Relaxed structures from a DFT study of Se on Si's site at the antiphase boundary on (110) in SiC (F-43m)

They can include metastable forms and reference structures, such as a clean host or a free molecule. Learned potentials proposed many of the starting structures, and made any amorphous part.

A guest at one site (C176SeSi175), relaxed in r2SCAN:
352
Lattice="6.1609 -8.7129 0 6.1609 8.7129 0 0 0 34.0665" pbc="T T T"
Si 4.621 -6.327 0.672
Si 7.702 -6.327 0.672
C 6.162 -5.238 0.679
Si 1.541 -1.971 0.672
Si 4.621 -1.971 0.672
Si 7.702 -1.971 0.672
Si 10.782 -1.971 0.672
C 3.081 -0.881 0.679
C 6.162 -0.881 0.679
C 9.242 -0.881 0.679
Si 4.621 2.386 0.672
Si 7.702 2.386 0.672
C 3.081 3.475 0.679
C 6.162 3.475 0.679
C 9.242 3.475 0.679
C 6.162 7.831 0.679
Si 6.162 -8.503 2.222
Si 3.082 -4.146 2.222
Si 6.162 -4.146 2.222
Si 9.243 -4.146 2.222
C 4.622 -3.059 2.206
C 7.702 -3.059 2.206
Si 3.082 0.21 2.222
Si 6.162 0.21 2.222
Si 9.242 0.21 2.222
C 1.541 1.298 2.206
C 4.622 1.298 2.206
C 7.702 1.298 2.206
C 10.783 1.298 2.206
Si 6.162 4.566 2.222
C 4.622 5.654 2.206
C 7.702 5.654 2.206
Si 4.622 -6.327 3.738
Si 7.703 -6.327 3.738
Si 1.542 -1.97 3.738
Si 4.622 -1.97 3.739
Si 7.703 -1.97 3.739
Si 10.783 -1.97 3.738
Si 4.622 2.386 3.739
Si 7.703 2.386 3.739
C 6.162 -5.24 3.775
C 3.082 -0.883 3.775
C 6.162 -0.883 3.775
C 9.243 -0.883 3.775
C 3.082 3.473 3.775
C 6.162 3.473 3.775
C 9.243 3.473 3.775
C 6.162 7.83 3.774
Si 6.163 -8.499 5.326
Si 3.082 -4.143 5.326
Si 6.163 -4.143 5.326
Si 9.243 -4.143 5.326
C 4.622 -3.062 5.252
C 7.703 -3.062 5.252
Si 3.082 0.213 5.326
Si 6.163 0.213 5.326
Si 9.243 0.213 5.326
C 1.542 1.295 5.252
C 4.622 1.295 5.252
C 7.703 1.295 5.252
C 10.783 1.295 5.252
Si 6.163 4.57 5.326
C 4.622 5.651 5.251
C 7.703 5.651 5.251
Si 4.622 -6.338 6.775
Si 7.703 -6.338 6.775
Si 1.542 -1.982 6.776
Si 4.622 -1.981 6.776
Si 7.703 -1.981 6.776
Si 10.783 -1.982 6.776
Si 4.623 2.375 6.776
Si 7.703 2.375 6.776
C 6.163 -5.244 6.907
C 3.082 -0.888 6.906
C 6.163 -0.887 6.907
C 9.243 -0.888 6.906
C 3.082 3.469 6.906
C 6.163 3.469 6.906
C 9.243 3.469 6.906
C 6.163 7.825 6.906
C 6.163 -4.557 8.394
C 3.083 -0.202 8.394
C 6.163 -0.202 8.394
C 9.243 -0.202 8.394
C 3.082 4.155 8.393
C 6.163 4.155 8.394
C 9.243 4.155 8.393
C 6.163 8.511 8.393
Si 4.622 -3.464 8.521
Si 7.704 -3.463 8.521
Si 1.543 0.892 8.519
Si 4.623 0.893 8.522
Si 7.703 0.893 8.522
Si 10.783 0.892 8.52
Si 4.623 5.249 8.521
Si 7.703 5.249 8.521
Si 6.163 -5.662 9.967
C 4.623 -2.384 10.048
C 7.703 -2.384 10.048
Si 3.082 -1.304 9.97
Si 6.163 -1.303 9.973
Si 9.243 -1.304 9.97
C 1.543 1.973 10.047
C 4.623 1.972 10.048
C 7.702 1.972 10.048
C 10.783 1.973 10.047
Si 3.084 3.053 9.971
Si 6.163 3.053 9.972
Si 9.241 3.053 9.971
C 4.622 6.329 10.047
C 7.703 6.329 10.047
Si 6.163 7.408 9.969
C 6.163 -4.56 11.527
C 3.084 -0.207 11.527
C 6.163 -0.207 11.528
C 9.241 -0.207 11.527
Si 1.544 0.878 11.55
C 3.083 4.15 11.526
C 6.163 4.151 11.526
C 9.242 4.15 11.526
C 6.163 8.508 11.525
Si 4.618 -3.475 11.556
Si 7.707 -3.474 11.556
Si 4.624 0.883 11.559
Si 7.701 0.883 11.559
Si 10.781 0.878 11.55
Si 4.624 5.239 11.557
Si 7.701 5.239 11.557
Si 6.162 -5.683 13.037
C 4.625 -2.389 13.093
C 7.7 -2.388 13.093
Si 3.079 -1.302 13.072
Si 6.162 -1.297 13.078
Si 9.246 -1.302 13.072
C 1.544 1.972 13.092
C 4.623 1.971 13.095
C 7.702 1.971 13.095
C 10.78 1.972 13.092
Si 3.09 3.058 13.073
Si 6.162 3.058 13.077
Si 9.235 3.058 13.073
C 4.623 6.328 13.094
C 7.702 6.328 13.094
Si 6.162 7.409 13.069
C 6.162 -4.531 14.588
Si 4.581 -3.442 14.631
Si 7.743 -3.442 14.631
C 3.085 -0.208 14.625
C 6.162 -0.208 14.624
C 9.239 -0.208 14.625
Si 1.548 0.859 14.588
Si 4.626 0.888 14.626
Si 7.698 0.888 14.626
Si 10.775 0.86 14.589
C 3.087 4.152 14.622
C 6.162 4.15 14.623
C 9.237 4.152 14.622
Si 4.632 5.248 14.627
Si 7.692 5.248 14.627
C 6.162 8.51 14.624
Se 6.161 -5.686 16.168
C 4.619 -2.38 16.168
C 7.703 -2.38 16.168
Si 3.073 -1.297 16.168
Si 6.161 -1.291 16.168
Si 9.249 -1.297 16.168
C 1.61 1.942 16.168
C 10.713 1.942 16.168
C 4.626 1.968 16.168
C 7.696 1.968 16.168
Si 3.131 3.086 16.168
Si 6.161 3.063 16.168
Si 9.191 3.086 16.168
C 4.623 6.33 16.168
C 7.699 6.33 16.168
Si 6.161 7.411 16.168
C 6.16 -4.531 17.748
Si 4.579 -3.442 17.705
Si 7.741 -3.442 17.705
C 3.084 -0.208 17.711
C 6.161 -0.208 17.712
C 9.237 -0.209 17.711
Si 1.547 0.859 17.747
Si 4.625 0.888 17.709
Si 7.696 0.888 17.71
Si 10.774 0.859 17.748
C 3.085 4.152 17.714
C 6.16 4.15 17.713
C 9.236 4.152 17.714
Si 4.63 5.248 17.709
Si 7.691 5.248 17.709
C 6.16 8.509 17.712
C 4.622 -2.389 19.242
C 7.697 -2.389 19.242
C 1.542 1.972 19.244
C 4.621 1.97 19.24
C 7.699 1.97 19.24
C 10.778 1.972 19.244
C 4.62 6.328 19.242
C 7.699 6.328 19.242
Si 6.16 -5.684 19.299
Si 3.077 -1.302 19.264
Si 6.16 -1.297 19.258
Si 9.243 -1.302 19.264
Si 3.088 3.057 19.263
Si 6.16 3.058 19.259
Si 9.232 3.057 19.263
Si 6.16 7.409 19.267
C 6.16 -4.56 20.809
Si 4.615 -3.475 20.78
Si 7.704 -3.475 20.78
C 3.081 -0.207 20.809
C 6.16 -0.207 20.808
C 9.238 -0.207 20.809
Si 1.541 0.878 20.786
Si 4.621 0.883 20.777
Si 7.698 0.883 20.777
Si 10.778 0.878 20.786
C 3.08 4.15 20.809
C 6.16 4.15 20.809
C 9.239 4.15 20.809
Si 4.621 5.239 20.778
Si 7.698 5.239 20.778
C 6.16 8.507 20.811
C 4.62 -2.385 22.288
C 7.699 -2.385 22.287
C 1.54 1.973 22.289
C 4.62 1.972 22.288
C 7.699 1.972 22.288
C 10.78 1.973 22.289
C 4.619 6.329 22.289
C 7.7 6.329 22.289
Si 6.16 -5.663 22.369
Si 3.079 -1.305 22.365
Si 6.16 -1.304 22.363
Si 9.24 -1.305 22.365
Si 3.081 3.053 22.365
Si 6.16 3.053 22.364
Si 9.238 3.053 22.365
Si 6.16 7.408 22.367
Si 4.619 -3.464 23.815
Si 7.7 -3.464 23.815
Si 1.539 0.892 23.816
Si 4.62 0.892 23.814
Si 7.699 0.892 23.814
Si 10.78 0.892 23.817
Si 4.62 5.249 23.815
Si 7.699 5.249 23.815
C 6.16 -4.558 23.942
C 3.08 -0.202 23.942
C 6.16 -0.202 23.942
C 9.239 -0.202 23.942
C 3.079 4.154 23.942
C 6.16 4.154 23.942
C 9.24 4.154 23.942
C 6.16 8.511 23.943
C 6.16 -5.244 25.429
C 3.079 -0.888 25.429
C 6.16 -0.888 25.429
C 9.24 -0.888 25.43
C 3.079 3.469 25.43
C 6.16 3.469 25.429
C 9.24 3.469 25.43
C 6.16 7.825 25.43
Si 4.619 -6.338 25.561
Si 7.7 -6.338 25.561
Si 1.539 -1.982 25.56
Si 4.62 -1.982 25.56
Si 7.7 -1.982 25.56
Si 10.78 -1.982 25.56
Si 4.62 2.375 25.56
Si 7.7 2.375 25.56
Si 6.16 -8.5 27.01
Si 3.079 -4.143 27.01
Si 6.16 -4.143 27.01
Si 9.24 -4.143 27.01
Si 3.08 0.213 27.01
Si 6.16 0.213 27.01
Si 9.24 0.213 27.01
Si 6.16 4.57 27.01
C 4.62 -3.062 27.084
C 7.7 -3.062 27.084
C 1.539 1.294 27.084
C 4.62 1.294 27.084
C 7.7 1.294 27.084
C 10.781 1.294 27.084
C 4.62 5.651 27.084
C 7.7 5.651 27.084
Si 4.62 -6.327 28.598
Si 7.7 -6.327 28.598
C 6.16 -5.24 28.561
Si 1.539 -1.97 28.598
Si 4.62 -1.97 28.597
Si 7.7 -1.97 28.597
Si 10.781 -1.97 28.598
C 3.08 -0.883 28.561
C 6.16 -0.883 28.561
C 9.241 -0.883 28.561
Si 4.62 2.386 28.597
Si 7.7 2.386 28.597
C 3.08 3.473 28.561
C 6.16 3.473 28.561
C 9.241 3.473 28.561
C 6.16 7.83 28.562
Si 6.16 -8.503 30.114
Si 3.08 -4.147 30.114
Si 6.16 -4.147 30.114
Si 9.241 -4.147 30.114
C 4.62 -3.059 30.13
C 7.701 -3.059 30.13
Si 3.08 0.21 30.114
Si 6.16 0.21 30.114
Si 9.241 0.21 30.114
C 1.54 1.297 30.13
C 4.62 1.297 30.13
C 7.701 1.297 30.13
C 10.781 1.297 30.13
Si 6.16 4.566 30.114
C 4.62 5.654 30.13
C 7.701 5.654 30.13
Si 4.621 -6.327 31.664
Si 7.701 -6.327 31.664
C 6.161 -5.238 31.657
Si 1.54 -1.971 31.664
Si 4.621 -1.971 31.664
Si 7.701 -1.971 31.664
Si 10.782 -1.971 31.664
C 3.08 -0.881 31.657
C 6.161 -0.881 31.657
C 9.241 -0.881 31.657
Si 4.621 2.385 31.664
Si 7.701 2.385 31.664
C 3.08 3.475 31.657
C 6.161 3.475 31.657
C 9.241 3.475 31.657
C 6.161 7.831 31.657
Si 6.161 -8.504 33.201
Si 3.081 -4.148 33.201
Si 6.161 -4.148 33.201
Si 9.242 -4.148 33.201
C 4.621 -3.059 33.201
C 7.702 -3.059 33.201
Si 3.081 0.209 33.201
Si 6.161 0.209 33.201
Si 9.242 0.209 33.201
C 1.541 1.297 33.201
C 4.621 1.297 33.201
C 7.702 1.297 33.201
C 10.782 1.297 33.201
Si 6.161 4.565 33.201
C 4.621 5.654 33.201
C 7.701 5.654 33.201

A guest at one site (C176SeSi175), relaxed in r2SCAN:
352
Lattice="6.1609 -8.7129 0 6.1609 8.7129 0 0 0 34.0665" pbc="T T T"
Si 4.609 -6.32 0.676
Si 7.688 -6.317 0.673
C 6.15 -5.23 0.687
Si 1.529 -1.964 0.67
Si 4.61 -1.966 0.665
Si 7.69 -1.966 0.676
Si 10.77 -1.965 0.673
C 3.068 -0.874 0.675
C 6.15 -0.877 0.677
C 9.231 -0.876 0.683
Si 4.611 2.391 0.671
Si 7.691 2.391 0.67
C 3.07 3.48 0.683
C 6.15 3.48 0.678
C 9.229 3.481 0.677
C 6.15 7.839 0.681
Si 6.143 -8.491 2.222
Si 3.069 -4.142 2.22
Si 6.147 -4.14 2.238
Si 9.229 -4.14 2.225
C 4.609 -3.056 2.192
C 7.691 -3.054 2.213
Si 3.065 0.222 2.216
Si 6.151 0.214 2.22
Si 9.229 0.218 2.227
C 1.523 1.311 2.213
C 4.608 1.304 2.205
C 7.689 1.304 2.204
C 10.768 1.309 2.214
Si 6.15 4.571 2.222
C 4.609 5.659 2.209
C 7.687 5.66 2.203
Si 7.68 -6.302 3.737
Si 1.525 -1.962 3.733
Si 4.596 -1.955 3.708
Si 7.687 -1.967 3.749
Si 10.764 -1.962 3.739
C 3.065 -0.875 3.749
Si 4.613 2.387 3.74
Si 7.691 2.391 3.738
Si 4.608 -6.311 3.752
C 6.143 -5.221 3.814
C 6.148 -0.882 3.767
C 9.23 -0.873 3.784
C 3.068 3.476 3.787
C 6.147 3.477 3.774
C 9.225 3.482 3.773
C 6.144 7.841 3.773
C 4.563 -3.011 5.207
C 1.572 1.222 5.207
C 7.69 1.296 5.247
C 7.673 5.663 5.243
Si 6.127 -8.506 5.329
Si 3.049 -4.131 5.325
Si 9.223 -4.124 5.318
C 7.681 -3.062 5.269
Si 3.112 0.175 5.315
Si 6.164 0.203 5.322
Si 9.238 0.229 5.339
C 4.621 1.291 5.251
C 10.782 1.331 5.283
Si 6.144 4.572 5.325
C 4.605 5.657 5.255
Si 6.087 -4.085 5.384
Se 7.721 -6.419 6.819
Si 4.546 -6.247 6.807
Si 1.537 -1.985 6.773
Si 4.612 -1.981 6.764
Si 7.698 -1.979 6.789
Si 10.776 -1.974 6.779
Si 4.655 2.346 6.787
Si 7.651 2.366 6.776
C 3.077 -0.889 6.904
C 6.161 -0.889 6.901
C 9.241 -0.881 6.913
C 3.19 3.507 6.942
C 6.138 3.476 6.905
C 9.129 3.469 6.901
C 6.161 7.83 6.903
C 5.665 -4.801 7.05
Si 4.655 -3.512 8.44
C 3.114 -0.237 8.4
C 6.173 -0.222 8.396
C 9.259 -0.189 8.393
C 9.233 4.142 8.381
C 3.115 4.151 8.383
C 6.173 4.15 8.391
C 6.179 8.535 8.372
C 6.216 -4.54 8.48
Si 7.724 -3.467 8.543
Si 4.645 0.87 8.535
Si 7.702 0.886 8.525
Si 10.792 0.924 8.516
Si 7.716 5.244 8.524
Si 4.651 5.254 8.52
Si 1.597 0.789 8.606
Si 6.181 -5.656 9.983
C 4.627 -2.416 10.032
Si 3.112 -1.341 9.986
Si 6.163 -1.332 9.97
Si 9.254 -1.292 9.977
C 1.565 1.955 10.026
C 4.639 1.96 10.049
C 7.714 1.966 10.048
Si 3.108 3.047 9.972
Si 6.178 3.048 9.974
Si 9.251 3.056 9.968
C 4.634 6.332 10.042
C 7.707 6.326 10.047
Si 6.174 7.412 9.981
C 7.729 -2.381 10.057
C 10.798 1.975 10.053
C 6.185 -4.573 11.536
Si 4.638 -3.488 11.55
C 3.098 -0.219 11.526
C 6.175 -0.22 11.522
C 9.258 -0.205 11.53
C 3.098 4.143 11.519
C 6.173 4.145 11.524
C 9.253 4.143 11.524
C 6.174 8.507 11.526
Si 7.718 -3.481 11.561
Si 1.562 0.865 11.562
Si 4.638 0.867 11.565
Si 7.712 0.873 11.56
Si 10.795 0.883 11.563
Si 4.637 5.234 11.56
Si 7.715 5.231 11.56
Si 6.176 -5.659 13.081
C 4.637 -2.4 13.092
C 7.718 -2.393 13.096
Si 3.099 -1.31 13.079
Si 6.174 -1.309 13.076
Si 9.255 -1.302 13.079
C 1.557 1.964 13.087
C 4.635 1.962 13.094
C 7.713 1.964 13.094
C 10.796 1.968 13.097
Si 3.097 3.051 13.076
Si 6.174 3.051 13.078
Si 9.254 3.053 13.076
C 4.634 6.322 13.092
C 7.715 6.321 13.094
Si 6.175 7.409 13.079
C 6.176 -4.57 14.626
Si 4.634 -3.482 14.627
Si 7.714 -3.479 14.63
C 3.094 -0.215 14.621
C 6.173 -0.214 14.621
C 9.254 -0.211 14.623
Si 1.555 0.875 14.626
Si 4.634 0.875 14.629
Si 7.712 0.877 14.628
Si 10.794 0.879 14.629
C 3.094 4.144 14.619
C 6.173 4.144 14.621
C 9.253 4.144 14.622
Si 4.633 5.234 14.627
Si 7.714 5.233 14.629
C 6.174 8.501 14.621
Si 6.172 -5.658 16.167
C 4.632 -2.392 16.166
C 7.713 -2.39 16.167
Si 3.092 -1.303 16.166
Si 6.172 -1.303 16.166
Si 9.252 -1.301 16.166
C 1.552 1.965 16.163
C 4.632 1.965 16.165
C 7.712 1.966 16.166
C 10.793 1.966 16.167
Si 3.092 3.054 16.165
Si 6.172 3.055 16.166
Si 9.252 3.055 16.166
C 4.631 6.323 16.165
C 7.712 6.322 16.166
Si 6.172 7.412 16.166
C 6.17 -4.567 17.711
Si 4.63 -3.478 17.703
Si 7.71 -3.478 17.704
C 3.09 -0.211 17.71
C 6.17 -0.211 17.71
C 9.25 -0.21 17.711
Si 1.55 0.879 17.702
Si 4.63 0.879 17.703
Si 7.71 0.879 17.703
Si 10.791 0.879 17.704
C 3.09 4.146 17.709
C 6.17 4.146 17.71
C 9.25 4.146 17.71
Si 4.63 5.236 17.703
Si 7.71 5.235 17.703
C 6.17 8.502 17.71
C 4.628 -2.389 19.238
C 7.708 -2.389 19.238
C 1.548 1.968 19.237
C 4.628 1.968 19.238
C 7.708 1.968 19.238
C 10.789 1.968 19.238
C 4.628 6.324 19.237
C 7.708 6.324 19.238
Si 6.168 -5.657 19.255
Si 3.088 -1.301 19.254
Si 6.168 -1.301 19.254
Si 9.249 -1.301 19.255
Si 3.088 3.056 19.254
Si 6.168 3.056 19.254
Si 9.249 3.056 19.254
Si 6.168 7.412 19.254
C 6.166 -4.563 20.808
Si 4.626 -3.476 20.771
Si 7.707 -3.476 20.772
C 3.086 -0.207 20.807
C 6.166 -0.207 20.807
C 9.247 -0.207 20.807
Si 1.546 0.88 20.771
Si 4.626 0.88 20.771
Si 7.706 0.88 20.771
Si 10.787 0.88 20.772
C 3.086 4.15 20.807
C 6.166 4.15 20.807
C 9.247 4.15 20.807
Si 4.626 5.237 20.771
Si 7.707 5.237 20.771
C 6.166 8.506 20.807
C 4.624 -2.384 22.285
C 7.705 -2.384 22.285
C 1.544 1.973 22.285
C 4.624 1.973 22.285
C 7.705 1.973 22.285
C 10.785 1.973 22.285
C 4.624 6.329 22.285
C 7.705 6.329 22.285
Si 6.164 -5.658 22.36
Si 3.084 -1.302 22.359
Si 6.164 -1.302 22.359
Si 9.245 -1.302 22.36
Si 3.084 3.054 22.359
Si 6.164 3.055 22.359
Si 9.245 3.054 22.359
Si 6.164 7.411 22.359
Si 4.623 -3.464 23.81
Si 7.703 -3.464 23.81
Si 1.542 0.893 23.81
Si 4.623 0.893 23.81
Si 7.703 0.893 23.81
Si 10.784 0.893 23.81
Si 4.623 5.249 23.81
Si 7.703 5.249 23.81
C 6.163 -4.557 23.941
C 3.082 -0.201 23.94
C 6.163 -0.201 23.94
C 9.243 -0.201 23.941
C 3.082 4.156 23.94
C 6.163 4.156 23.94
C 9.243 4.156 23.94
C 6.163 8.512 23.94
C 6.161 -5.244 25.428
C 3.08 -0.887 25.427
C 6.161 -0.887 25.427
C 9.241 -0.887 25.428
C 3.08 3.47 25.427
C 6.161 3.47 25.427
C 9.241 3.469 25.427
C 6.161 7.826 25.427
Si 4.62 -6.337 25.557
Si 7.701 -6.337 25.557
Si 1.54 -1.981 25.557
Si 4.62 -1.981 25.556
Si 7.701 -1.981 25.557
Si 10.781 -1.981 25.557
Si 4.62 2.376 25.557
Si 7.701 2.376 25.557
Si 6.159 -8.499 27.008
Si 3.078 -4.142 27.007
Si 6.159 -4.142 27.008
Si 9.239 -4.142 27.008
Si 3.078 0.214 27.007
Si 6.159 0.214 27.007
Si 9.239 0.214 27.008
Si 6.159 4.571 27.007
C 4.619 -3.061 27.082
C 7.699 -3.061 27.083
C 1.538 1.296 27.083
C 4.619 1.296 27.082
C 7.699 1.296 27.082
C 10.78 1.296 27.083
C 4.619 5.652 27.083
C 7.699 5.652 27.082
Si 4.617 -6.325 28.596
Si 7.697 -6.324 28.596
C 6.157 -5.238 28.561
Si 1.536 -1.968 28.595
Si 4.617 -1.968 28.595
Si 7.697 -1.968 28.596
Si 10.778 -1.968 28.596
C 3.077 -0.881 28.56
C 6.157 -0.881 28.56
C 9.238 -0.881 28.561
Si 4.617 2.388 28.595
Si 7.697 2.388 28.595
C 3.077 3.475 28.561
C 6.157 3.475 28.56
C 9.237 3.475 28.56
C 6.157 7.832 28.561
Si 6.155 -8.5 30.113
Si 3.075 -4.144 30.112
Si 6.155 -4.144 30.114
Si 9.236 -4.144 30.113
C 4.615 -3.056 30.128
C 7.696 -3.056 30.131
Si 3.075 0.213 30.112
Si 6.155 0.213 30.112
Si 9.236 0.213 30.113
C 1.535 1.301 30.131
C 4.615 1.301 30.129
C 7.696 1.3 30.129
C 10.776 1.301 30.131
Si 6.155 4.569 30.112
C 4.615 5.657 30.13
C 7.695 5.657 30.129
Si 4.613 -6.323 31.665
Si 7.693 -6.323 31.665
C 6.153 -5.234 31.66
Si 1.533 -1.967 31.663
Si 4.613 -1.967 31.661
Si 7.694 -1.967 31.665
Si 10.774 -1.967 31.664
C 3.073 -0.877 31.655
C 6.153 -0.878 31.656
C 9.234 -0.878 31.659
Si 4.614 2.389 31.663
Si 7.694 2.389 31.663
C 3.073 3.479 31.659
C 6.154 3.479 31.657
C 9.234 3.479 31.656
C 6.153 7.836 31.658
Si 6.151 -8.498 33.202
Si 3.071 -4.143 33.199
Si 6.151 -4.142 33.205
Si 9.232 -4.142 33.203
C 4.611 -3.054 33.197
C 7.692 -3.054 33.204
Si 3.071 0.214 33.199
Si 6.152 0.213 33.199
Si 9.232 0.213 33.203
C 1.531 1.303 33.204
C 4.612 1.302 33.201
C 7.692 1.302 33.2
C 10.772 1.303 33.205
Si 6.152 4.57 33.2
C 4.612 5.659 33.203
C 7.692 5.659 33.2
